Relaxed point defects in Li10ZnGeSi4Te4Se12 (C2)

Each is one defect in a periodic cell, named by the atoms that it adds and removes. Nearby atoms may have rearranged, and its site needn't be the most stable one. Unless it was free, the lattice is the bulk crystal's, which may come from another functional.

Se in place of one Li atom (Ge3Li29Se37Si12Te12Zn3, charge -2, atomic moments summing to 0.6 μB), loosely relaxed in r2SCAN+rVV10:
96
Lattice="6.4055 -8.8722 0.0116 6.4055 8.8722 0.0116 -2.8216 0 20.2806" pbc="T T T"
Ge 6.416 -3.064 0.034
Se 7.153 1.18 0.145
Ge 6.477 8.554 0.09
Se 8.351 -4.227 0.606
Se 1.998 -1.475 0.641
Se 9.354 1.775 0.785
Li 3.751 0.211 1.336
Li 10.104 -2.713 1.486
Te 5.876 -7.397 1.975
Te 5.913 -1.439 2.118
Te 5.758 4.49 2.242
Li 8.041 -5.657 2.626
Li 8.155 0.51 2.551
Li 8.075 5.99 2.706
Se 3.581 -4.46 3.256
Se 9.801 -1.242 3.441
Se 3.422 1.594 3.418
Si 5.26 -3.2 3.891
Si 11.694 -0.159 3.895
Si 5.233 2.781 3.979
Se 7.147 -4.255 4.532
Se 0.707 -1.307 4.492
Se 7.089 1.653 4.536
Li 8.937 3.262 5.173
Li 8.946 -2.673 5.272
Li 2.507 0.269 5.299
Te 4.641 -7.425 5.827
Te 4.625 -1.551 5.835
Te 4.587 4.347 5.93
Li 6.622 6.156 6.448
Li 6.663 -5.658 6.474
Li 6.631 0.229 6.463
Se 2.065 -4.208 7.202
Se 8.473 -1.238 7.284
Se 2.033 1.7 7.327
Si 3.883 -3.04 7.772
Si 10.309 -0.062 7.78
Si 3.861 2.871 7.867
Se 5.672 7.475 8.347
Se 5.662 -4.359 8.363
Se 5.652 1.529 8.369
Li 7.681 -2.941 8.95
Li 7.681 2.965 8.873
Li 1.266 0.006 8.991
Se 3.223 -1.57 9.417
Se 9.642 1.424 9.404
Se 3.208 4.369 9.491
Zn 5.042 5.881 10.144
Zn 5.03 -5.945 10.165
Zn 5.042 -0.074 10.154
Se 6.87 4.366 10.825
Se 6.849 -1.574 10.923
Se 0.43 1.414 10.935
Li 8.81 0.005 11.337
Li 2.397 -2.95 11.38
Li 2.401 2.96 11.425
Se 4.427 1.528 11.94
Se 4.399 -4.383 11.991
Se 4.405 7.463 11.952
Si 6.215 2.871 12.448
Si 6.182 -3.059 12.545
Si -0.231 -0.091 12.538
Se 8.038 1.698 13
Se 1.586 -1.278 13.077
Se 1.595 4.642 13.097
Li 3.431 0.222 13.818
Li 3.468 6.106 13.818
Li 3.42 -5.692 13.891
Te 5.467 4.307 14.407
Te 5.423 -1.568 14.481
Te -0.957 1.393 14.508
Li 7.523 0.305 15.027
Li 1.086 -2.698 15.098
Li 1.149 3.193 15.1
Se 9.338 -1.301 15.709
Se 2.899 -4.297 15.844
Se 2.957 1.589 15.781
Si 4.745 -3.161 16.426
Si -1.648 -0.226 16.418
Si 4.798 2.737 16.358
Se 6.556 -4.354 16.947
Se 6.615 1.577 16.935
Se 0.169 -1.38 16.998
Li 2.035 6.117 17.521
Li 2.019 0.254 17.722
Li 1.875 -5.592 17.773
Te 4.195 4.474 18.045
Te 4.28 -1.43 18.248
Te 3.953 -7.515 18.286
Li 5.857 -5.645 18.931
Li -0.072 -2.923 19.045
Li 6.591 0.211 19.119
Se 1.119 1.614 19.591
Se 8.252 -1.642 19.761
Se 1.775 -4.399 19.935
Ge 2.927 3.077 20.103

Se in place of one Zn atom (Ge3Li30Se37Si12Te12Zn2, charge +2), loosely relaxed in r2SCAN+rVV10:
96
Lattice="6.4055 -8.8722 0.0116 6.4055 8.8722 0.0116 -2.8216 0 20.2806" pbc="T T T"
Ge 6.405 8.601 0.012
Se 8.282 -4.428 0.643
Se 1.886 -1.462 0.612
Se 8.289 1.498 0.627
Li 10.05 -2.796 1.3
Li 3.655 0.162 1.276
Li 10.061 3.123 1.289
Te 5.777 -7.457 1.969
Te 5.767 -1.548 1.97
Te 5.756 4.369 1.973
Li 7.919 -5.761 2.712
Li 7.914 0.148 2.667
Li 7.906 6.054 2.662
Se 3.374 -4.38 3.346
Se 3.38 1.512 3.344
Se 9.777 -1.423 3.359
Si 11.599 -0.238 3.844
Si 5.168 -3.174 3.857
Si 5.173 2.733 3.861
Se 7.015 -4.249 4.519
Se 0.629 -1.325 4.464
Se 7.032 1.651 4.468
Li 8.822 -2.681 5.265
Li 2.368 0.311 5.252
Li 8.814 3.233 5.252
Te 4.54 -1.522 5.78
Te 10.943 1.386 5.763
Te 4.503 4.334 5.784
Li 6.56 -5.745 6.396
Li 6.556 0.284 6.415
Li 6.517 6.106 6.377
Se 8.384 -1.178 7.321
Se 1.965 1.714 7.286
Se 8.355 4.682 7.252
Si 3.701 -2.922 7.729
Si 10.332 -0.155 7.674
Si 3.817 2.876 7.766
Se 5.578 -4.205 8.192
Se 5.606 1.562 8.317
Se 5.653 7.423 8.32
Li 1.212 0.002 8.901
Li 7.682 -2.917 8.986
Li 7.566 3.023 8.951
Se 9.578 1.336 9.318
Se 3.173 -1.493 9.418
Se 3.184 4.385 9.38
Se 5.002 -5.899 10.154
Zn 4.995 0.024 10.15
Zn 4.994 5.852 10.151
Se 6.816 -1.497 10.879
Se 6.803 4.382 10.918
Se 0.417 1.327 11.001
Li 2.307 -2.921 11.304
Li 2.429 3.02 11.346
Li 8.779 -0.005 11.406
Se 4.384 1.559 11.986
Se 4.336 7.414 11.988
Se 4.401 -4.209 12.108
Si 6.174 2.874 12.534
Si 6.284 -2.927 12.566
Si -0.336 -0.172 12.634
Se 1.608 -1.202 12.986
Se 8.024 1.712 13.016
Se 1.63 4.677 13.044
Li 3.435 -5.756 13.909
Li 3.429 0.276 13.885
Li 3.468 6.1 13.93
Te 5.448 -1.53 14.518
Te -0.95 1.374 14.544
Te 5.485 4.331 14.517
Li 1.168 -2.691 15.047
Li 7.62 0.307 15.05
Li 1.175 3.229 15.05
Se 2.979 -4.259 15.786
Se 9.357 -1.33 15.843
Se 2.955 1.646 15.833
Si 4.824 -3.179 16.445
Si 4.815 2.728 16.438
Si -1.611 -0.245 16.462
Se 6.619 -4.383 16.957
Se 0.211 -1.429 16.95
Se 6.607 1.507 16.958
Li 2.069 -5.765 17.596
Li 2.076 0.146 17.636
Li 2.083 6.054 17.647
Te 4.214 -7.459 18.334
Te 4.224 -1.549 18.328
Te 4.233 4.365 18.325
Li -0.065 -2.799 19.01
Li 6.333 0.16 19.028
Li -0.072 3.123 19.016
Se 1.705 -4.428 19.662
Se 8.101 -1.463 19.696
Se 1.7 1.498 19.675
Ge 3.584 -3.232 20.29
Ge 3.584 2.692 20.29

Se in place of one Zn atom (Ge3Li30Se37Si12Te12Zn2, charge +1, atomic moments summing to 0.6 μB), relaxed in r2SCAN+rVV10:
96
Lattice="6.4055 -8.8722 0.0116 6.4055 8.8722 0.0116 -2.8216 0 20.2806" pbc="T T T"
Se 8.279 -4.422 0.649
Se 1.876 -1.451 0.633
Se 8.278 1.497 0.649
Li 10.055 -2.789 1.27
Li 3.656 0.173 1.257
Li 10.046 3.135 1.284
Te 5.753 -7.448 1.964
Te 5.744 -1.551 1.967
Te 5.746 4.378 1.964
Li 7.876 -5.745 2.708
Li 7.861 0.164 2.693
Li 7.865 6.069 2.675
Se 3.31 -4.377 3.327
Se 9.738 -1.407 3.309
Se 3.349 1.543 3.302
Si 11.548 -0.223 3.845
Si 5.098 -3.162 3.864
Si 5.144 2.743 3.859
Se 6.918 -4.288 4.506
Se 0.579 -1.309 4.458
Se 6.996 1.664 4.489
Li 8.764 -2.737 5.167
Li 2.314 0.351 5.21
Li 8.782 3.26 5.277
Te 4.436 -1.481 5.722
Te 10.898 1.374 5.779
Te 4.471 4.356 5.76
Li 6.488 0.238 6.409
Li 6.515 6.086 6.365
Li 6.453 -5.642 6.501
Se 8.324 -1.293 7.194
Se 1.926 1.768 7.238
Se 8.354 4.711 7.274
Si 10.243 -0.254 7.614
Si 3.734 -2.899 7.736
Si 3.79 2.895 7.759
Se 5.532 -4.141 8.263
Se 5.59 1.592 8.306
Se 5.599 7.378 8.283
Li 1.175 -0.017 8.78
Li 7.601 -2.892 9
Li 7.597 3.023 8.953
Se 9.539 1.169 9.319
Se 3.147 -1.419 9.382
Se 3.158 4.396 9.376
Se 4.983 -6.354 10.195
Zn 4.996 0.034 10.151
Zn 4.994 5.824 10.151
Se 6.845 -1.423 10.914
Se 6.831 4.392 10.919
Se 0.449 1.17 10.988
Li 2.386 -2.893 11.287
Li 2.4 3.025 11.343
Li 8.817 -0.022 11.517
Se 4.4 1.589 11.996
Se 4.39 7.371 12.025
Se 4.448 -4.135 12.052
Si 6.202 2.893 12.539
Si 6.256 -2.897 12.564
Si -0.252 -0.261 12.689
Se 1.63 4.705 13.024
Se 1.67 -1.3 13.097
Se 8.064 1.764 13.061
Li 3.536 -5.65 13.811
Li 3.505 0.233 13.892
Li 3.47 6.076 13.942
Te -0.908 1.363 14.53
Te 5.519 4.35 14.54
Te 5.556 -1.486 14.582
Li 1.207 3.257 15.028
Li 1.23 -2.741 15.131
Li 7.676 0.348 15.092
Se 3.071 -4.293 15.803
Se 9.41 -1.313 15.845
Se 2.995 1.661 15.81
Si 4.891 -3.166 16.441
Si 4.848 2.74 16.442
Si -1.56 -0.23 16.464
Se 6.681 -4.38 16.978
Se 0.252 -1.415 16.992
Se 6.642 1.54 16.999
Li 2.113 -5.747 17.603
Li 2.127 0.163 17.608
Li 2.123 6.069 17.632
Te 4.238 -7.447 18.338
Te 4.246 -1.547 18.332
Te 4.245 4.379 18.333
Li -0.068 -2.79 19.037
Li 6.333 0.173 19.045
Li -0.059 3.135 19.023
Se 1.708 -4.422 19.658
Se 8.111 -1.451 19.674
Se 1.709 1.497 19.651
Ge 3.585 -3.221 20.289
Ge 3.584 2.697 20.288
Ge 3.584 8.618 20.29

Se in place of one Si atom (Ge3Li30Se37Si11Te12Zn3, charge +2), loosely relaxed in r2SCAN+rVV10:
96
Lattice="6.4055 -8.8722 0.0116 6.4055 8.8722 0.0116 -2.8216 0 20.2806" pbc="T T T"
Se 7.77 1.001 0.482
Se 8.303 -4.232 0.586
Se 1.904 -1.396 0.653
Li 3.704 0.238 1.205
Li 10.184 -2.805 1.357
Li 4.139 -5.371 1.451
Te 6.322 -0.854 1.558
Te 5.772 -7.474 2.037
Te 5.848 4.291 1.97
Li 7.895 -5.671 2.597
Li 7.878 6.121 2.652
Li 8.684 0.753 2.871
Se 3.335 1.551 3.281
Se 9.82 -1.398 3.355
Se 3.221 -4.392 3.539
Si 5.144 2.709 3.883
Se 5.101 -3.022 3.967
Si 11.634 -0.263 3.973
Se 0.649 -1.395 4.524
Se 6.987 1.576 4.486
Se 6.996 -4.269 4.574
Li 2.395 0.278 5.203
Li 8.868 -2.644 5.264
Li 8.778 3.081 5.501
Te 4.482 4.307 5.778
Te 10.948 1.331 5.867
Te 4.456 -1.547 6.092
Li 6.517 -5.752 6.526
Li 6.636 0.207 6.488
Li 6.518 6.081 6.496
Se 1.962 1.649 7.226
Se 8.397 -1.307 7.269
Se 8.32 4.613 7.382
Si 3.785 2.816 7.787
Si 10.221 -0.163 7.862
Si 3.757 -3.165 7.965
Se 5.565 1.487 8.312
Se 5.571 -4.444 8.393
Se 5.597 7.4 8.367
Li 7.601 -3.012 8.923
Li 1.157 -0.01 8.944
Li 7.569 2.869 9.036
Se 3.165 -1.535 9.438
Se 9.568 1.353 9.436
Se 3.171 4.331 9.371
Zn 4.981 -6.055 10.219
Zn 5.018 -0.065 10.206
Zn 4.98 5.816 10.197
Se 6.832 -1.58 10.833
Se 0.401 1.355 10.921
Se 6.794 4.329 10.931
Li 2.361 2.922 11.32
Li 2.342 -2.977 11.398
Li 8.774 -0.043 11.415
Se 4.374 -4.393 11.948
Se 4.365 1.532 11.966
Se 4.376 7.407 11.996
Si 6.19 -3.091 12.433
Si -0.24 -0.158 12.522
Si 6.16 2.823 12.533
Se 1.606 4.622 12.98
Se 1.599 -1.292 13.08
Se 7.973 1.649 13.083
Li 3.417 -5.744 13.804
Li 3.417 0.213 13.833
Li 3.388 6.102 13.866
Te 5.471 -1.576 14.361
Te -0.964 1.36 14.472
Te 5.44 4.334 14.497
Li 1.159 -2.761 15.039
Li 1.191 3.163 14.977
Li 7.517 0.279 15.117
Se 2.992 -4.348 15.776
Se 9.307 -1.341 15.82
Se 3.028 1.608 15.831
Si 4.854 -3.206 16.215
Si -1.657 -0.232 16.36
Si 4.858 2.736 16.41
Se 6.655 -4.347 16.86
Se 0.126 -1.453 16.921
Se 6.725 1.683 17.045
Li 1.947 0.165 17.559
Li 2.1 6.053 17.632
Li 2.073 -5.525 17.756
Te 4.272 -1.441 17.97
Te 4.132 -7.445 18.288
Te 4.267 4.332 18.38
Li 6.428 0 18.803
Li 6.077 -5.553 18.895
Li -0.124 -2.661 19.018
Se 1.345 1.621 19.517
Se 8.161 -1.491 19.739
Se 1.79 -4.03 19.778
Ge 3.785 -2.86 20.081
Ge 3.262 2.691 20.155
Ge 3.606 8.658 20.275

Se in place of one Si atom (Ge3Li30Se37Si11Te12Zn3, charge +1, atomic moments summing to 0.6 μB), relaxed in r2SCAN+rVV10:
96
Lattice="6.4055 -8.8722 0.0116 6.4055 8.8722 0.0116 -2.8216 0 20.2806" pbc="T T T"
Ge 6.444 8.627 0.016
Se 8.357 -4.285 0.528
Se 7.777 0.957 0.617
Se 1.91 -1.446 0.664
Li 3.908 -5.625 1.171
Li 3.762 0.125 1.288
Li 10.144 -2.777 1.374
Te 6.277 -1.083 1.769
Te 5.801 -7.455 1.992
Te 5.788 4.274 2.002
Li 7.98 -5.743 2.502
Li 7.88 6.049 2.673
Li 8.772 0.974 2.962
Se 3.176 -4.589 3.279
Se 9.792 -1.3 3.332
Se 3.34 1.506 3.325
Se 5.115 -3.207 3.811
Si 5.13 2.69 3.927
Si 11.643 -0.226 3.951
Se 7.091 -4.366 4.419
Se 0.651 -1.367 4.502
Se 6.962 1.562 4.547
Li 8.807 -2.634 5.193
Li 2.387 0.285 5.282
Li 8.771 3.171 5.402
Te 10.969 1.388 5.845
Te 4.463 4.337 5.784
Te 4.457 -1.464 6.035
Li 6.554 -5.656 6.47
Li 6.505 6.111 6.473
Li 6.588 0.207 6.554
Se 8.416 -1.286 7.241
Se 1.936 1.706 7.279
Se 8.343 4.673 7.322
Si 10.23 -0.121 7.821
Si 3.778 2.856 7.802
Si 3.764 -3.045 7.895
Se 5.565 -4.373 8.347
Se 5.563 1.551 8.363
Se 5.611 7.449 8.356
Li 7.592 -2.964 8.92
Li 1.201 -0.002 8.97
Li 7.588 2.958 8.992
Se 9.571 1.398 9.4
Se 3.168 4.383 9.386
Se 3.135 -1.548 9.511
Zn 4.986 -5.989 10.154
Zn 4.972 -0.047 10.198
Zn 4.989 5.859 10.174
Se 6.812 -1.546 10.854
Se 0.384 1.395 10.917
Se 6.794 4.363 10.95
Li 2.353 2.959 11.32
Li 8.767 -0.002 11.371
Li 2.354 -2.987 11.455
Se 4.393 -4.393 11.96
Se 4.35 1.556 11.984
Se 4.366 7.447 11.981
Si 6.188 -3.069 12.45
Si -0.251 -0.119 12.516
Si 6.151 2.841 12.535
Se 1.612 4.653 12.999
Se 1.579 -1.262 13.09
Se 7.97 1.664 13.078
Li 3.417 -5.736 13.815
Li 3.409 0.226 13.849
Li 3.417 6.12 13.856
Te 5.461 -1.558 14.387
Te -0.97 1.374 14.487
Te 5.442 4.331 14.521
Li 1.183 3.173 14.976
Li 1.139 -2.726 15.057
Li 7.533 0.255 15.102
Se 2.985 -4.307 15.759
Se 9.329 -1.359 15.832
Se 3 1.609 15.849
Si 4.846 -3.183 16.259
Si -1.64 -0.237 16.376
Si 4.845 2.717 16.432
Se 6.649 -4.349 16.859
Se 0.144 -1.448 16.953
Se 6.697 1.618 17.04
Li 1.996 0.138 17.605
Li 2.092 -5.6 17.674
Li 2.106 6.035 17.651
Te 4.283 -1.469 18.072
Te 4.151 -7.465 18.293
Te 4.254 4.272 18.422
Li 6.393 0.054 18.935
Li -0.252 3.233 18.862
Li -0.128 -2.721 19.028
Se 1.392 1.541 19.593
Se 1.8 -4.125 19.685
Se 8.165 -1.497 19.735
Ge 3.756 -2.948 20.165
Ge 3.313 2.611 20.25

Se in place of one Ge atom (Ge2Li30Se37Si12Te12Zn3, charge +2), loosely relaxed in r2SCAN+rVV10:
96
Lattice="6.4055 -8.8722 0.0116 6.4055 8.8722 0.0116 -2.8216 0 20.2806" pbc="T T T"
Ge 6.442 2.699 0.014
Se 8.326 -4.378 0.394
Se 1.899 -1.446 0.634
Se 8.357 1.63 0.773
Li 3.127 0.633 1.076
Li 10.012 -2.73 1.299
Li 10.14 3.299 1.447
Te 5.775 -7.491 1.971
Te 5.641 4.29 1.978
Te 5.343 -0.945 2.377
Li 7.419 -5.354 2.47
Li 7.765 6.043 2.635
Li 7.922 0.225 2.788
Se 9.756 -1.388 3.327
Se 3.312 -4.181 3.432
Se 3.918 0.998 3.446
Si 11.56 -0.219 3.93
Si 5.474 2.672 3.969
Si 4.978 -2.869 4.108
Se 6.919 -3.962 4.403
Se 0.565 -1.39 4.45
Se 7.355 1.756 4.643
Li 8.86 -2.621 5.243
Li 2.317 0.096 5.408
Li 9.079 3.378 5.447
Te 4.417 4.198 5.7
Te 4.607 -7.501 5.843
Te 4.447 -1.493 6.147
Li 6.579 -5.545 6.349
Li 6.458 6.047 6.416
Li 6.625 0.256 6.49
Se 8.412 -1.274 7.232
Se 1.893 1.715 7.225
Se 8.308 4.674 7.388
Si 10.24 -0.14 7.826
Si 3.774 2.792 7.794
Si 3.734 -3.087 7.998
Se 5.543 -4.432 8.345
Se 5.565 1.52 8.349
Se 5.604 7.392 8.323
Li 7.589 -3.009 8.856
Li 1.185 -0.039 8.925
Li 7.592 2.909 9.017
Se 3.176 4.352 9.339
Se 9.58 1.357 9.418
Se 3.118 -1.566 9.587
Zn 5.002 -6.054 10.155
Zn 4.98 -0.077 10.177
Zn 5.001 5.814 10.157
Se 6.841 -1.555 10.77
Se 0.412 1.346 10.901
Se 6.806 4.33 10.975
Li 2.396 2.904 11.284
Li 8.802 -0.049 11.392
Li 2.381 -3.039 11.492
Se 4.447 -4.443 11.958
Se 4.399 1.513 11.995
Se 4.386 7.38 11.983
Si 6.242 -3.092 12.355
Si -0.246 -0.161 12.49
Si 6.202 2.782 12.536
Se 1.691 4.672 12.9
Se 1.573 -1.299 13.098
Se 8.071 1.681 13.095
Li 3.428 -5.612 13.912
Li 3.378 0.208 13.853
Li 3.528 6.037 13.895
Te 5.523 -1.551 14.257
Te -1.011 1.344 14.451
Te 5.549 4.188 14.618
Li 0.989 3.282 14.801
Li 7.62 0.115 14.96
Li 1.144 -2.678 15.082
Se 2.681 1.69 15.717
Se 9.408 -1.392 15.839
Se 3.06 -4.096 15.872
Si 4.995 -3.029 16.245
Si -1.573 -0.247 16.371
Si 4.581 2.606 16.368
Se 6.717 -4.311 16.819
Se 6.133 1.002 16.921
Se 0.219 -1.426 16.987
Li 2.194 -5.707 17.544
Li 2.134 0.1 17.528
Li 2.19 6.003 17.618
Te 4.614 -1.191 18.074
Te 4.21 -7.476 18.288
Te 4.319 4.284 18.31
Li 0.016 3.08 18.764
Li -0.049 -2.765 19.018
Li 6.72 0.445 19.294
Se 1.784 1.454 19.607
Se 1.758 -4.411 19.653
Se 8.149 -1.516 19.667
Se 3.625 -3.048 20.129
Ge 3.6 8.584 20.259

Se in place of one Ge atom (Ge2Li30Se37Si12Te12Zn3, charge +1, atomic moments summing to 0.6 μB), relaxed in r2SCAN+rVV10:
96
Lattice="6.4055 -8.8722 0.0116 6.4055 8.8722 0.0116 -2.8216 0 20.2806" pbc="T T T"
Se 6.426 -3.147 0.107
Se 1.818 -1.458 0.635
Se 8.308 -4.482 0.679
Se 8.298 1.503 0.653
Li 3.278 0.476 1.018
Li 10.043 -2.752 1.313
Li 10.058 3.121 1.451
Te 5.779 -7.467 1.999
Te 5.691 4.315 1.964
Te 5.397 -1.229 2.188
Li 7.824 0.162 2.711
Li 7.796 6.052 2.671
Li 7.92 -5.838 2.821
Se 9.73 -1.38 3.332
Se 3.27 -4.3 3.411
Se 3.681 1.188 3.377
Si 11.544 -0.215 3.917
Si 5.327 2.672 3.911
Si 5.012 -3.039 3.992
Se 6.935 -4.125 4.395
Se 0.556 -1.365 4.471
Se 7.209 1.702 4.562
Li 8.798 -2.65 5.244
Li 2.366 0.15 5.334
Li 8.946 3.289 5.405
Te 4.453 4.269 5.713
Te 10.969 1.387 5.838
Te 4.477 -1.544 5.985
Li 6.55 -5.574 6.394
Li 6.587 0.229 6.449
Li 6.484 6.078 6.43
Se 1.919 1.728 7.205
Se 8.399 -1.257 7.253
Se 8.336 4.682 7.349
Si 10.235 -0.111 7.811
Si 3.786 2.832 7.766
Si 3.769 -3.061 7.913
Se 5.574 1.533 8.31
Se 5.61 7.437 8.319
Se 5.574 -4.385 8.353
Li 7.6 -2.96 8.922
Li 1.194 0.012 8.916
Li 7.595 2.926 8.974
Se 3.184 4.374 9.342
Se 9.593 1.399 9.406
Se 3.149 -1.527 9.493
Zn 5.007 5.854 10.143
Zn 5.005 -5.994 10.164
Zn 4.996 -0.045 10.163
Se 6.827 -1.539 10.866
Se 0.42 1.396 10.901
Se 6.823 4.37 10.905
Li 2.392 2.968 11.311
Li 2.379 -2.97 11.423
Li 8.807 -0.01 11.365
Se 4.411 -4.391 11.97
Se 4.402 1.564 11.958
Se 4.41 7.444 11.966
Si 6.208 -3.069 12.454
Si -0.21 -0.117 12.504
Si 6.201 2.856 12.504
Se 8.032 1.694 13.042
Se 1.639 4.661 12.998
Se 1.623 -1.254 13.081
Li 3.466 0.234 13.827
Li 3.464 6.124 13.846
Li 3.445 -5.699 13.857
Te 5.497 -1.571 14.413
Te -0.933 1.383 14.479
Te 5.51 4.359 14.485
Li 1.192 -2.708 15.049
Li 7.587 0.242 15.019
Li 1.177 3.218 14.985
Se 3.006 -4.281 15.825
Se 9.385 -1.335 15.819
Se 3.02 1.67 15.78
Si 4.879 -3.162 16.314
Si -1.578 -0.231 16.373
Si 4.878 2.75 16.383
Se 6.664 -4.356 16.922
Se 6.665 1.535 16.949
Se 0.217 -1.427 16.953
Li 2.074 0.163 17.511
Li 2.121 -5.757 17.622
Li 2.147 6.044 17.609
Te 4.306 -1.437 18.106
Te 4.226 -7.48 18.315
Te 4.338 4.388 18.322
Li -0.08 3.155 18.927
Li -0.01 -2.71 19.042
Li 6.36 0.211 19.021
Se 1.744 1.551 19.547
Se 8.065 -1.478 19.661
Se 1.726 -4.424 19.761
Ge 3.624 2.719 20.253
Ge 3.527 8.606 20.272

Te in place of one Li atom (Ge3Li29Se36Si12Te13Zn3, charge +1), loosely relaxed in r2SCAN+rVV10:
96
Lattice="6.4055 -8.8722 0.0116 6.4055 8.8722 0.0116 -2.8216 0 20.2806" pbc="T T T"
Ge 6.541 -3.084 0.013
Ge 6.443 8.597 0.043
Se 8.165 1.416 0.528
Se 8.287 -4.443 0.635
Se 1.949 -1.441 0.615
Te 9.589 3.691 1.11
Li 10.043 -2.789 1.327
Li 3.672 0.183 1.333
Te 5.763 -7.585 2.035
Te 5.836 -1.487 2.001
Te 5.703 4.33 1.972
Li 7.759 6.139 2.607
Li 7.866 -5.847 2.671
Li 8.061 0.131 2.747
Se 9.83 -1.503 3.422
Se 3.357 1.508 3.383
Se 3.267 -4.02 3.619
Si 5.158 2.708 3.912
Si 5.283 -3.047 3.992
Si 11.645 -0.307 3.964
Se 7.031 -4.318 4.474
Se 0.666 -1.416 4.55
Se 7.045 1.626 4.455
Li 8.86 -2.764 5.329
Li 2.455 0.199 5.308
Li 8.885 3.104 5.335
Te 10.998 1.349 5.831
Te 4.568 4.319 5.822
Te 4.645 -1.496 5.911
Li 6.58 -5.692 6.487
Li 6.669 0.304 6.504
Li 6.577 6.089 6.528
Se 2.051 -4.225 7.244
Se 8.419 -1.259 7.269
Se 2.002 1.691 7.258
Si 3.865 -3.06 7.828
Si 10.252 -0.11 7.823
Si 3.831 2.847 7.809
Se 5.65 -4.366 8.366
Se 5.628 1.557 8.364
Se 5.633 7.458 8.365
Li 7.636 -2.923 8.977
Li 1.219 0.022 8.961
Li 7.631 2.997 8.976
Se 3.194 -1.539 9.398
Se 9.598 1.42 9.396
Se 3.188 4.374 9.389
Zn 4.999 -5.965 10.164
Zn 5.005 -0.047 10.164
Zn 4.99 5.871 10.167
Se 6.818 -1.53 10.928
Se 0.404 1.423 10.91
Se 6.809 4.393 10.923
Li 2.379 2.976 11.349
Li 2.381 -2.936 11.355
Li 8.79 0.03 11.362
Se 4.381 -4.365 11.971
Se 4.384 1.55 11.965
Se 4.373 7.466 11.973
Si 6.178 -3.064 12.504
Si -0.245 -0.093 12.499
Si 6.174 2.86 12.5
Se 1.588 -1.251 13.037
Se 8.014 1.72 13.048
Se 1.6 4.652 13.047
Li 3.425 0.213 13.821
Li 3.427 6.135 13.844
Li 3.411 -5.654 13.865
Te 5.448 -1.572 14.479
Te -0.975 1.412 14.47
Te 5.442 4.328 14.494
Li 1.133 -2.71 14.996
Li 7.543 0.248 14.997
Li 1.145 3.194 15.021
Se 9.343 -1.313 15.803
Se 2.949 1.592 15.797
Se 2.956 -4.246 15.852
Si 4.836 -3.166 16.39
Si -1.623 -0.2 16.358
Si 4.793 2.705 16.371
Se 0.176 -1.406 16.89
Se 6.606 1.525 16.933
Se 6.622 -4.368 16.954
Li 2.101 -5.859 17.548
Li 2.058 0.113 17.591
Li 2.064 6.085 17.578
Te 4.195 -7.476 18.328
Te 4.298 -1.473 18.296
Te 4.168 4.345 18.271
Li -0.282 -2.677 18.91
Li 6.492 0.117 18.956
Li -0.141 3.125 18.956
Se 1.74 -4.083 19.372
Se 1.588 1.453 19.637
Se 8.174 -1.537 19.712
Ge 3.424 2.714 20.218

Te in place of one Li atom (Ge3Li29Se36Si12Te13Zn3, charge +3), relaxed in r2SCAN+rVV10:
96
Lattice="6.4055 -8.8722 0.0116 6.4055 8.8722 0.0116 -2.8216 0 20.2806" pbc="T T T"
Ge 6.355 8.592 0.011
Ge 6.62 -3.071 0.084
Se 1.912 -1.491 0.642
Se 8.308 1.602 0.631
Se 8.36 -4.447 0.67
Te 8.963 4.239 0.889
Li 10.063 -2.724 1.347
Li 3.67 0.148 1.351
Te 5.587 -7.485 1.919
Te 5.859 -1.449 1.994
Te 5.736 4.319 1.951
Li 7.763 -5.87 2.639
Li 8.098 0.177 2.798
Li 7.808 6.341 2.842
Se 3.321 1.57 3.31
Se 3.332 -4.187 3.406
Se 9.807 -1.494 3.437
Si 5.337 -3.052 3.929
Si 11.539 -0.177 3.957
Si 5.119 2.716 3.951
Se 7.038 -4.335 4.458
Se 6.964 1.581 4.464
Se 0.599 -1.189 4.601
Li 2.453 0.344 5.293
Li 8.747 3.08 5.336
Li 8.85 -2.749 5.369
Te 4.508 -1.579 5.807
Te 10.892 1.431 5.832
Te 4.548 4.337 5.827
Li 6.535 -5.684 6.503
Li 6.561 0.241 6.499
Li 6.54 6.168 6.509
Se 8.386 4.66 7.198
Se 8.357 -1.252 7.275
Se 1.967 1.721 7.26
Si 3.807 -3.095 7.828
Si 10.18 -0.087 7.836
Si 3.801 2.853 7.833
Se 5.569 7.491 8.348
Se 5.601 -4.363 8.369
Se 5.583 1.536 8.351
Li 1.17 0.032 8.946
Li 7.582 2.995 8.937
Li 7.599 -2.923 9
Se 3.159 -1.533 9.35
Se 9.549 1.443 9.406
Se 3.174 4.394 9.39
Zn 4.959 -5.963 10.193
Zn 4.98 -0.061 10.169
Zn 4.98 5.882 10.163
Se 6.789 -1.523 10.946
Se 0.386 1.443 10.897
Se 6.799 4.396 10.902
Li 2.373 -2.933 11.327
Li 2.379 2.972 11.343
Li 8.787 0.016 11.368
Se 4.353 -4.364 11.999
Se 4.383 1.546 11.974
Se 4.383 7.466 11.977
Si 6.159 -3.071 12.503
Si -0.236 -0.089 12.473
Si 6.185 2.847 12.471
Se 1.622 -1.212 12.997
Se 8.034 1.734 13.037
Se 1.596 4.666 13.028
Li 3.436 6.12 13.831
Li 3.386 -5.627 13.923
Li 3.413 0.261 13.86
Te 5.425 -1.583 14.5
Te -0.968 1.418 14.46
Te 5.489 4.339 14.482
Li 1.217 -2.748 14.898
Li 7.552 0.213 14.928
Li 1.127 3.218 14.971
Se 9.357 -1.319 15.791
Se 2.952 1.691 15.847
Se 2.968 -4.245 15.985
Si -1.592 -0.227 16.299
Si 4.873 2.697 16.326
Si 4.884 -3.175 16.413
Se 0.22 -1.445 16.787
Se 6.61 1.434 16.921
Se 6.659 -4.395 16.969
Li 2.126 -5.996 17.527
Li 2.079 0.082 17.506
Li 2.089 6.083 17.533
Te 4.283 -7.543 18.338
Te 4.292 -1.485 18.346
Te 4.262 4.326 18.318
Li 0.024 -2.556 18.875
Li 6.489 0.164 19.015
Li -0.105 3.127 18.968
Se 1.824 -4.332 19.596
Se 1.601 1.368 19.617
Se 8.133 -1.573 19.667
Ge 3.393 2.653 20.193
